Relaxed surfaces of Ge3Cu8 (P21/m)

Miller indices refer to the conventional cell with roughly a = 4.5 Å, b = 4.2 Å, c = 14.5 Å, beta = 99.0°. A slab's termination, or an adsorbate's site, needn't be the most stable one. Unless it was free, the lattice is the bulk crystal's, which may come from another functional.

A (114) slab (80 Cu and 30 Ge atoms), relaxed in r2SCAN+rVV10:
110
Lattice="6.168 0 0 -2.4542 19.9018 0 0 0 25.1951" pbc="T T F"
Cu -0.328 12.479 7.44
Ge 1.648 14.083 7.436
Cu 4.113 14.344 7.359
Ge 1.247 10.452 7.504
Cu -0.059 15.87 7.483
Cu 3.212 12.07 7.698
Cu 2.903 8.585 7.841
Ge -0.029 4.482 7.904
Cu 4.611 6.496 8.031
Cu -1.223 10.167 7.955
Ge 2.103 6.205 8.135
Cu 1.532 2.573 8.249
Cu 0.458 8.176 8.211
Cu 3.199 0.454 8.447
Cu 3.675 4.232 8.435
Ge 0.729 0.179 8.634
Cu 5.278 2.164 8.575
Ge 4.103 16.479 8.686
Cu 2.471 18.484 8.686
Cu -0.038 18.036 8.921
Cu 1.692 16.101 9.143
Cu -0.357 14.286 9.245
Cu 1.303 12.361 9.367
Cu 2.888 10.392 9.55
Cu 3.234 14.07 9.623
Ge 4.616 8.337 9.664
Ge -1.322 12.025 9.695
Cu 0.122 6.338 9.921
Ge 3.257 2.354 9.97
Cu 0.431 10.054 9.959
Cu 1.733 4.398 10.062
Cu 2.066 7.979 10.173
Cu 4.905 0.431 10.382
Cu 3.726 6.015 10.38
Cu 0.796 2.043 10.649
Ge 5.427 4.058 10.594
Cu -2.015 18.303 10.571
Cu 2.391 0.052 10.827
Cu -0.416 16.311 10.765
Ge 1.538 17.988 11.005
Ge 1.278 14.263 11.121
Cu 3.269 16.009 11.218
Cu 2.91 12.237 11.359
Cu 4.566 10.21 11.472
Cu -1.278 13.961 11.535
Cu 0.015 8.228 11.687
Cu 0.38 11.938 11.738
Ge 2.011 9.904 11.895
Ge 1.721 6.165 11.962
Cu 3.364 4.205 12.125
Cu 3.705 7.851 12.149
Ge 0.356 0.209 12.349
Cu 5.01 2.208 12.307
Cu 5.359 5.874 12.378
Cu 0.877 3.867 12.578
Cu -0.465 18.165 12.617
Ge 2.511 1.922 12.846
Cu 1.221 16.158 12.817
Cu 1.57 19.824 12.888
Cu 2.875 14.181 13.046
Cu 3.216 17.827 13.07
Ge -1.308 15.867 13.233
Ge 4.57 12.128 13.3
Cu 0.032 10.094 13.457
Cu 0.398 13.804 13.508
Cu 1.69 8.071 13.66
Cu 2.014 11.822 13.723
Cu 3.67 9.795 13.836
Cu 3.312 6.023 13.977
Ge -0.866 7.769 14.074
Ge 5.042 4.044 14.19
Cu 0.476 2.078 14.369
Cu 0.828 5.721 14.43
Cu 2.071 0.088 14.546
Cu 2.427 3.729 14.624
Ge 1.153 17.974 14.601
Cu 4.13 1.699 14.813
Cu 2.854 16.017 14.815
Cu -1.653 14.053 15.022
Cu -1.32 17.634 15.133
Cu -0.018 11.978 15.236
Ge 3.324 19.678 15.225
Cu 0.29 15.694 15.275
Ge 1.734 10.007 15.5
Ge 1.964 13.695 15.531
Cu 3.347 7.962 15.572
Cu 3.693 11.64 15.645
Cu -0.891 9.671 15.828
Cu 0.769 7.746 15.95
Cu 4.888 5.931 16.052
Cu 0.451 3.996 16.274
Cu 4.109 3.548 16.509
Ge 2.477 5.553 16.51
Ge 2.137 1.951 16.561
Cu 1.302 19.868 16.62
Cu 5.836 1.676 16.748
Cu 2.905 17.8 16.76
Cu -1.12 19.46 16.946
Cu -0.046 13.856 16.984
Ge -1.691 15.827 17.06
Cu 1.635 11.865 17.24
Cu 1.969 15.536 17.164
Ge 0.442 17.55 17.291
Cu 3.677 13.447 17.354
Cu 3.368 9.962 17.497
Cu 0.471 6.162 17.712
Ge -0.835 11.58 17.691
Cu 2.468 7.688 17.836
Ge 4.932 7.949 17.759
Cu 0.74 9.553 17.755

A (015) slab (80 Cu and 30 Ge atoms), relaxed in r2SCAN+rVV10:
110
Lattice="4.5125 0 0 -2.1661 25.4591 0 0 0 25.8912" pbc="T T F"
Ge 0.526 0.535 7.208
Cu 0.563 24.965 7.216
Ge 0.365 22.554 7.256
Cu 2.995 1.934 7.547
Cu -0.248 20.216 7.606
Cu 0.44 17.641 7.843
Ge 0.419 12.802 7.879
Cu 0.374 15.19 7.872
Ge 2.61 16.253 7.948
Ge 0.585 3.076 8.026
Cu -0.238 10.505 8.144
Cu -1.862 23.576 8.128
Cu 0.429 5.499 8.216
Ge 2.66 6.544 8.336
Cu 0.467 7.929 8.266
Cu 1.992 21.008 8.328
Cu 2.698 18.589 8.625
Cu 2.713 13.841 8.735
Cu 2.721 4.112 8.879
Cu 2.011 11.285 9.005
Cu 2.718 8.829 9.112
Cu 1.64 1.2 9.396
Cu -0.476 21.788 9.546
Cu 0.328 24.188 9.468
Ge 0.461 19.251 9.704
Cu -0.462 16.681 9.937
Cu 3.919 2.055 10.11
Cu 0.442 14.273 10.086
Ge 0.469 9.435 10.173
Cu -0.372 11.944 10.174
Cu 0.368 4.377 10.328
Cu -0.443 6.929 10.358
Ge 1.782 22.396 10.42
Ge -1.907 24.962 10.405
Cu 1.838 17.385 10.729
Cu 2.704 20.019 10.741
Cu 2.677 14.987 11.078
Cu 2.607 5.173 11.247
Cu 1.86 7.651 11.248
Ge 1.951 12.603 11.168
Cu 2.741 10.157 11.284
Ge 1.912 2.739 11.368
Cu 2.66 0.256 11.502
Cu -0.313 23.224 11.706
Cu 0.429 20.768 11.835
Cu -0.424 18.245 11.899
Ge 0.438 15.787 12.125
Cu 0.481 10.869 12.347
Cu -0.306 13.347 12.322
Ge 0.389 5.917 12.406
Cu -0.356 8.424 12.436
Cu 0.381 1.029 12.454
Cu 4.098 3.459 12.499
Cu 1.974 24.006 12.758
Ge 1.891 18.93 12.884
Ge -1.71 21.571 13.007
Cu 2.719 16.495 13.133
Cu 2.761 11.583 13.392
Cu 1.966 14.013 13.437
Cu 1.866 4.172 13.544
Cu 2.702 6.618 13.455
Ge 1.957 9.124 13.485
Cu 2.653 1.695 13.569
Ge -0.257 24.714 13.766
Cu 0.604 22.256 13.992
Cu -0.248 19.733 14.056
Cu 0.493 17.277 14.185
Cu -0.314 14.786 14.39
Ge 0.434 12.303 14.523
Cu -0.395 4.885 14.607
Cu 0.487 7.391 14.643
Cu -0.261 9.869 14.644
Ge 0.395 2.439 14.723
Cu 4.182 0.055 14.813
Cu 1.989 20.481 15.15
Cu -1.657 23.116 15.162
Cu 2.79 8.113 15.533
Ge 2.087 15.538 15.487
Ge 2.911 18.105 15.472
Cu 1.978 10.665 15.563
Cu 2.718 3.098 15.717
Ge 1.877 5.606 15.718
Cu 1.905 0.769 15.806
Cu 2.94 12.987 15.781
Cu 0.642 23.82 15.954
Ge -0.281 21.25 16.187
Cu 0.657 18.713 16.345
Cu -0.148 16.313 16.423
Cu 0.706 13.842 16.495
Cu -0.372 6.213 16.779
Cu 0.336 3.757 16.887
Cu -0.375 10.929 17.012
Cu 4.146 1.2 17.156
Cu 1.995 21.912 17.266
Cu 1.879 7.113 17.626
Ge -0.314 8.497 17.555
Cu 2.701 19.492 17.564
Cu 2.585 4.537 17.747
Cu 1.917 9.543 17.676
Cu 2.043 16.925 17.763
Ge 1.762 11.966 17.865
Ge 2.082 24.248 17.943
Ge 1.928 2.24 18.012
Cu -0.26 22.86 18.048
Cu -0.194 25.311 18.019
Cu -0.649 13.108 18.345
Cu 0.428 20.285 18.285
Ge -0.184 17.947 18.635
Ge 1.82 14.506 18.683
Cu -0.383 15.536 18.675

A (20-3) slab (80 Cu and 30 Ge atoms), relaxed in r2SCAN+rVV10 with the first 55 atoms held:
110
Lattice="4.2049 0 0 0 30.1545 0 0 0 27.9762" pbc="T T F"
Ge 3.154 29.646 11.367
Cu 1.051 11.646 11.452
Cu 1.051 4.806 11.557
Cu 3.154 22.594 11.623
Cu 3.154 15.754 11.728
Ge 1.051 27.908 11.813
Cu 3.154 8.739 12.013
Cu 1.051 21.113 11.963
Cu 1.051 14.224 12.096
Cu 3.154 1.923 12.172
Ge 1.051 7.28 12.312
Cu 1.051 0.417 12.495
Ge 3.154 25.059 12.479
Cu 3.154 18.199 12.561
Cu 3.154 11.216 12.834
Ge 1.051 16.729 12.85
Cu 1.051 23.589 12.768
Ge 3.154 4.354 13.016
Cu 1.051 9.71 13.157
Cu 3.154 27.564 13.232
Cu 1.051 2.895 13.316
Cu 3.154 20.675 13.365
Ge 3.154 13.88 13.516
Cu 1.051 26.034 13.601
Cu 1.051 19.194 13.706
Cu 3.154 6.828 13.771
Cu 3.154 30.142 13.876
Ge 1.051 12.142 13.961
Cu 1.051 5.347 14.112
Cu 3.154 23.127 14.161
Cu 1.051 28.613 14.245
Cu 3.154 16.312 14.321
Ge 1.051 21.668 14.461
Ge 3.154 9.293 14.627
Cu 1.051 14.806 14.643
Cu 3.154 2.433 14.709
Cu 1.051 7.823 14.916
Ge 1.051 0.963 14.998
Cu 3.154 25.605 14.982
Ge 3.154 18.742 15.165
Cu 1.051 24.099 15.305
Cu 3.154 11.798 15.381
Cu 3.154 4.909 15.514
Cu 1.051 17.283 15.464
Cu 1.051 10.268 15.749
Ge 3.154 28.269 15.664
Cu 1.051 3.428 15.854
Cu 3.154 21.216 15.92
Cu 3.154 14.376 16.025
Ge 1.051 26.53 16.11
Cu 3.154 7.361 16.31
Cu 1.051 19.736 16.26
Cu 1.051 12.847 16.393
Cu 3.154 0.546 16.469
Ge 1.051 5.902 16.609
Ge 3.154 0.948 7.15
Ge 1.051 29.331 7.507
Cu 3.154 3.335 8.023
Cu 1.051 1.865 8.235
Ge 3.154 5.771 8.732
Cu 3.154 29.058 8.925
Cu 1.051 4.333 9.001
Ge 3.154 15.34 9.249
Cu 1.051 27.65 9.382
Cu 3.154 1.42 9.64
Cu 3.154 8.151 9.593
Ge 1.051 13.658 9.614
Cu 1.051 6.74 9.806
Cu 1.051 30.124 9.951
Cu 3.154 17.714 10.154
Ge 3.154 10.606 10.347
Cu 1.051 16.253 10.379
Cu 3.154 3.863 10.464
Cu 1.051 9.238 10.6
Cu 3.154 27.01 10.617
Ge 1.051 2.412 10.738
Ge 3.154 20.154 10.867
Cu 3.154 13.149 11.024
Cu 1.051 25.562 11.083
Cu 1.051 18.72 11.155
Cu 3.154 6.263 11.259
Ge 3.154 23.708 16.747
Cu 1.051 29.215 16.775
Cu 3.154 16.767 16.884
Cu 1.051 22.209 16.963
Cu 3.154 9.784 17.07
Ge 1.051 15.333 17.128
Ge 3.154 2.964 17.293
Cu 1.051 1.49 17.534
Cu 1.051 8.4 17.488
Cu 3.154 19.258 17.675
Cu 3.154 26.225 17.664
Cu 1.051 17.825 17.872
Cu 3.154 5.467 18.006
Cu 1.051 24.767 18.001
Cu 3.154 28.759 18.235
Cu 1.051 3.977 18.3
Cu 3.154 21.664 18.428
Cu 1.051 27.34 18.49
Ge 1.051 20.247 18.732
Ge 3.154 7.999 18.878
Cu 3.154 1.017 19.002
Cu 3.154 24.085 19.136
Cu 1.051 6.516 19.153
Ge 1.051 29.767 19.283
Cu 1.051 22.698 19.359
Cu 3.154 3.491 19.775
Cu 1.051 2.091 19.962
Cu 3.154 5.878 20.389
Ge 1.051 4.543 20.723

A (114) slab (80 Cu and 30 Ge atoms), relaxed in r2SCAN+rVV10 with the first 42 atoms held:
110
Lattice="6.168 0 0 -2.4542 19.9018 0 0 0 25.1619" pbc="T T F"
Cu 4.998 2.222 10.528
Cu 5.348 5.91 10.537
Ge 0.367 0.21 10.582
Cu 0.862 3.87 10.751
Cu -0.45 18.162 10.826
Ge 2.499 1.92 10.995
Cu 1.232 16.122 11.04
Cu 1.582 19.811 11.049
Cu 3.227 17.789 11.233
Cu 2.886 14.146 11.279
Ge -1.319 15.816 11.434
Ge 4.579 12.107 11.509
Cu 0.027 10.133 11.701
Cu 0.379 13.764 11.657
Cu 1.686 8.128 11.919
Cu 2.028 11.774 11.877
Cu 3.335 6.138 12.139
Cu 3.687 9.769 12.095
Ge -0.865 7.795 12.288
Ge 5.033 4.086 12.362
Cu 0.828 5.756 12.517
Cu 0.487 2.113 12.564
Cu 2.132 0.091 12.747
Cu 2.482 3.779 12.756
Ge 1.214 17.981 12.802
Cu 4.163 1.74 12.971
Cu 2.852 16.032 13.045
Ge 3.346 19.692 13.214
Cu -1.635 13.992 13.259
Cu -1.285 17.68 13.268
Cu 0.019 12.016 13.499
Cu 0.36 15.659 13.452
Ge 1.712 9.977 13.728
Ge 1.982 13.685 13.653
Cu 3.328 8.003 13.92
Cu 3.68 11.633 13.876
Cu 4.987 5.998 14.138
Cu -0.839 9.643 14.097
Cu 0.82 7.639 14.314
Cu 0.468 4.008 14.359
Ge 2.436 5.664 14.507
Ge 2.166 1.956 14.581
Ge 4.118 16.233 7.083
Cu -0.399 14.367 7.431
Cu -0.188 17.745 7.399
Cu 1.222 12.287 7.638
Cu 1.64 15.952 7.585
Ge -1.266 11.972 7.695
Cu 3.288 13.968 7.718
Cu 2.955 10.367 7.756
Ge 4.558 8.291 7.888
Cu 0.348 9.966 8.057
Cu 0.045 6.434 8.229
Ge 3.243 2.322 8.331
Cu 2.082 8.043 8.331
Cu 1.735 4.344 8.445
Ge 5.385 4.051 8.552
Cu 3.745 6.035 8.587
Cu 4.853 0.455 8.707
Cu -2.131 18.258 8.799
Cu 2.332 0 8.937
Cu 0.778 2.063 8.908
Ge 1.583 18.009 9.029
Cu -0.418 16.191 9.173
Ge 1.325 14.166 9.271
Cu 2.944 12.21 9.506
Cu 3.273 15.905 9.492
Cu 4.572 10.234 9.703
Cu -1.284 13.841 9.696
Cu 0.027 8.287 9.917
Cu 0.352 11.882 9.932
Ge 1.995 9.907 10.046
Ge 1.749 6.219 10.081
Cu 3.436 4.22 10.339
Cu 3.715 7.919 10.341
Cu 4.151 3.604 14.74
Cu 1.343 19.867 14.742
Cu 2.926 17.872 14.926
Cu 5.77 1.651 14.971
Ge -1.696 15.849 15.027
Cu 0.006 13.9 15.233
Cu -1.199 19.497 15.204
Cu 1.673 11.934 15.452
Cu 1.99 15.521 15.538
Cu 3.297 9.868 15.648
Ge 0.462 17.581 15.622
Cu 3.589 13.579 15.687
Ge -0.93 11.611 15.891
Cu 0.813 9.587 15.978
Ge 4.972 7.804 16.113
Cu 0.493 5.878 16.156
Cu 2.108 3.835 16.31
Cu 2.507 7.507 16.312
Cu 4.142 5.443 16.425
Cu 3.832 1.921 16.585
Ge -0.373 3.609 16.783
Cu 1.224 1.515 16.875
Ge 2.999 19.764 16.948
Cu -1.573 17.76 16.996
Cu 0.032 15.691 17.147
Cu 0.518 19.531 17.099
Cu 2.184 17.365 17.332
Cu 3.241 11.743 17.418
Ge 1.612 13.734 17.477
Cu 4.914 9.816 17.591
Cu -0.901 13.419 17.575
Cu 0.567 8.017 17.739
Cu 0.782 11.35 17.737
Ge 3.743 15.442 17.723
Ge 2.461 9.471 18.061

A (104) slab (64 Cu and 24 Ge atoms), relaxed in r2SCAN+rVV10 with the first 35 atoms held:
88
Lattice="4.2049 0 0 0 24.7958 0 0 0 24.9193" pbc="T T F"
Ge 1.051 14.344 10.425
Cu 3.154 7.805 10.545
Cu 1.051 16.991 10.695
Ge 3.154 10.451 10.815
Cu 3.154 13 11.041
Cu 1.051 19.563 10.977
Cu 1.051 22.204 11.23
Cu 3.154 15.598 11.298
Ge 1.051 24.745 11.516
Cu 1.051 2.481 11.58
Cu 3.154 18.179 11.557
Cu 1.051 5.084 11.796
Ge 3.154 20.839 11.82
Ge 1.051 7.636 12.033
Cu 3.154 23.39 12.057
Cu 3.154 1.198 12.273
Ge 3.154 3.73 12.337
Cu 1.051 10.296 12.296
Cu 3.154 6.271 12.624
Cu 1.051 12.876 12.555
Cu 1.051 15.475 12.812
Cu 3.154 8.911 12.876
Ge 1.051 18.023 13.038
Cu 3.154 11.484 13.158
Cu 1.051 20.67 13.308
Ge 3.154 14.131 13.428
Cu 1.051 23.243 13.59
Cu 3.154 16.679 13.654
Cu 1.051 1.087 13.843
Cu 3.154 19.277 13.911
Ge 1.051 3.629 14.129
Cu 1.051 6.16 14.193
Cu 3.154 21.858 14.17
Cu 1.051 8.764 14.409
Ge 3.154 24.518 14.433
Cu 1.051 3.148 7.25
Cu 1.051 5.662 7.498
Cu 3.154 1.97 7.694
Cu 1.051 8.209 7.752
Cu 3.154 4.373 7.893
Ge 1.051 10.777 7.855
Ge 3.154 6.933 7.956
Cu 1.051 13.266 8.235
Cu 3.154 9.415 8.387
Cu 1.051 15.882 8.466
Cu 3.154 11.942 8.672
Cu 1.051 18.494 8.754
Ge 1.051 21.058 8.834
Cu 3.154 14.535 8.913
Ge 3.154 24.718 8.868
Ge 3.154 17.184 8.987
Cu 1.051 1.315 9.109
Cu 1.051 23.585 9.193
Cu 3.154 19.73 9.422
Ge 1.051 3.959 9.488
Cu 3.154 22.272 9.615
Cu 1.051 6.655 9.757
Cu 1.051 9.246 9.975
Cu 3.154 2.576 10.063
Cu 3.154 5.292 10.225
Cu 1.051 11.776 10.286
Cu 3.154 2.31 14.608
Ge 1.051 11.27 14.681
Cu 3.154 4.843 14.835
Ge 3.154 7.392 14.945
Cu 1.051 13.967 14.866
Cu 3.154 9.973 15.213
Cu 1.051 16.546 15.33
Cu 3.154 12.562 15.454
Cu 1.051 19.127 15.453
Cu 3.154 15.255 15.879
Ge 1.051 21.678 15.893
Ge 3.154 17.824 16.003
Cu 1.051 24.35 15.962
Cu 3.154 20.376 16.129
Cu 1.051 2.158 16.255
Cu 3.154 22.989 16.396
Cu 1.051 4.739 16.492
Cu 3.154 0.816 16.628
Cu 1.051 9.713 16.856
Ge 3.154 3.353 17.032
Cu 1.051 12.214 17.043
Cu 3.154 5.924 17.1
Ge 1.051 14.677 17.215
Ge 1.051 7.178 17.337
Cu 3.154 8.441 17.262
Ge 3.154 10.937 17.649
Cu 3.154 13.508 17.675
